Relaxed structures: Fm-3m Cs2SnCl6(111) on R-3m GeSb2Te4(0001)

1 cell of Cs2SnCl6(111) on 3 of GeSb2Te4(0001), with [1-10] along [10-10]; the film is strained by +1.4% and +1.4% in the plane and −0.5% along its normal. The learned potential PET-MAD placed the film on the substrate, for up to three pairs of terminations. DFT then relaxed up to 6 Å on each side of the interface, with the rest of the substrate held and the rest of the film rigid, and the same atoms of each slab alone.

The interface (24 Cl, 8 Cs, 6 Ge, 12 Sb, 4 Sn and 24 Te atoms), relaxed in r2SCAN+rVV10:
78
Lattice="0 7.3783 0 -6.3898 -3.6891 0 0 0 64" pbc="T T F"
Te -6.388 -1.229 7.695
Te -2.128 -1.229 7.695
Te -4.258 2.46 7.695
Sb -6.384 1.232 9.394
Sb -2.124 1.232 9.394
Sb -4.254 4.921 9.394
Te -6.388 -3.687 11.404
Te -4.258 0.002 11.404
Te -2.129 3.691 11.404
Ge -2.13 -1.23 13.061
Ge -4.26 2.459 13.061
Ge 0 2.459 13.061
Te -4.26 -2.459 14.75
Te -2.13 1.23 14.75
Te 0 4.919 14.75
Sb -4.26 0 16.758
Sb 0 0 16.758
Sb -2.13 3.689 16.758
Te -2.13 -1.23 18.458
Te -4.26 2.459 18.458
Te 0 2.459 18.458
Te -4.26 -2.459 21.413
Te -2.13 1.23 21.413
Te 0 4.919 21.413
Sb -4.26 0 23.113
Sb 0 0 23.113
Sb -2.13 3.689 23.113
Te -2.13 -1.23 25.122
Te -4.26 2.459 25.122
Te 0 2.459 25.122
Ge -4.26 -2.459 26.811
Ge -2.13 1.23 26.811
Ge 0 4.919 26.811
Te -4.258 0.003 28.485
Te -0.007 0.003 28.485
Te -2.127 3.686 28.485
Sb -6.368 -1.21 30.492
Sb -4.299 2.477 30.489
Sb -2.13 6.114 30.492
Te -2.144 1.231 32.128
Te -4.261 -2.461 32.212
Te -6.388 1.234 32.202
Cl -5.014 -0.497 35.665
Cl -5.022 2.993 35.664
Cl -1.673 4.932 35.705
Cs -1.74 1.249 35.877
Sn -6.019 1.246 37.052
Cl -4.023 1.251 38.506
Cl -0.607 3.211 38.523
Cl -0.615 6.655 38.523
Cs -3.884 4.935 38.562
Cs -6.006 1.244 41.539
Cl -5.883 -2.443 41.593
Cl -2.868 -0.708 41.596
Cl -2.874 3.195 41.595
Sn -3.877 4.933 43.006
Cl -4.879 -0.705 44.418
Cl -4.882 3.195 44.417
Cl -1.869 4.929 44.417
Cs -1.747 1.244 44.473
Cs -3.876 4.933 47.45
Cl -3.754 1.246 47.505
Cl -0.739 2.981 47.508
Cl -0.744 6.884 47.507
Sn -1.747 1.244 48.918
Cl -6.128 -2.449 50.328
Cl -2.752 -0.494 50.328
Cl -2.749 2.985 50.329
Cs -6.007 1.244 50.384
Cl -5.007 -0.482 53.447
Cs -1.742 1.25 53.361
Cl -5.007 2.979 53.448
Cl -1.614 4.937 53.448
Sn -6.005 1.247 54.884
Cs -3.875 4.938 56.234
Cl -3.995 1.248 56.274
Cl -0.625 3.194 56.272
Cl -0.622 6.68 56.272

The strained slab of Fm-3m Cs2SnCl6(111) alone (24 Cl, 8 Cs and 4 Sn atoms), relaxed in r2SCAN+rVV10:
36
Lattice="0 7.3783 0 -6.3898 -3.6891 0 0 0 34.56" pbc="T T F"
Cl -4.99 -0.507 6.986
Cs -1.741 1.242 7.045
Cl -4.99 2.993 6.988
Cl -1.631 4.932 6.985
Sn -6.001 1.242 8.364
Cl -4.004 1.242 9.809
Cl -0.611 3.201 9.806
Cl -0.61 6.661 9.808
Cs -3.871 4.932 9.879
Cl -5.878 -2.447 12.912
Cl -2.863 -0.711 12.915
Cs -6 1.241 12.858
Cl -2.869 3.192 12.914
Sn -3.872 4.93 14.325
Cl -4.873 -0.708 15.737
Cl -4.877 3.192 15.736
Cl -1.863 4.926 15.736
Cs -1.742 1.241 15.792
Cl -3.748 1.243 18.824
Cl -0.733 2.978 18.827
Cs -3.871 4.93 18.769
Cl -0.739 6.881 18.825
Sn -1.742 1.241 20.237
Cl -6.123 -2.452 21.647
Cl -2.747 -0.497 21.647
Cl -2.743 2.982 21.648
Cs -6.002 1.241 21.703
Cs -1.736 1.247 24.68
Cl -5.002 -0.485 24.766
Cl -5.002 2.976 24.767
Cl -1.608 4.934 24.767
Sn -6 1.244 26.203
Cl -3.989 1.245 27.593
Cl -0.62 3.191 27.591
Cs -3.87 4.935 27.553
Cl -0.617 6.677 27.591
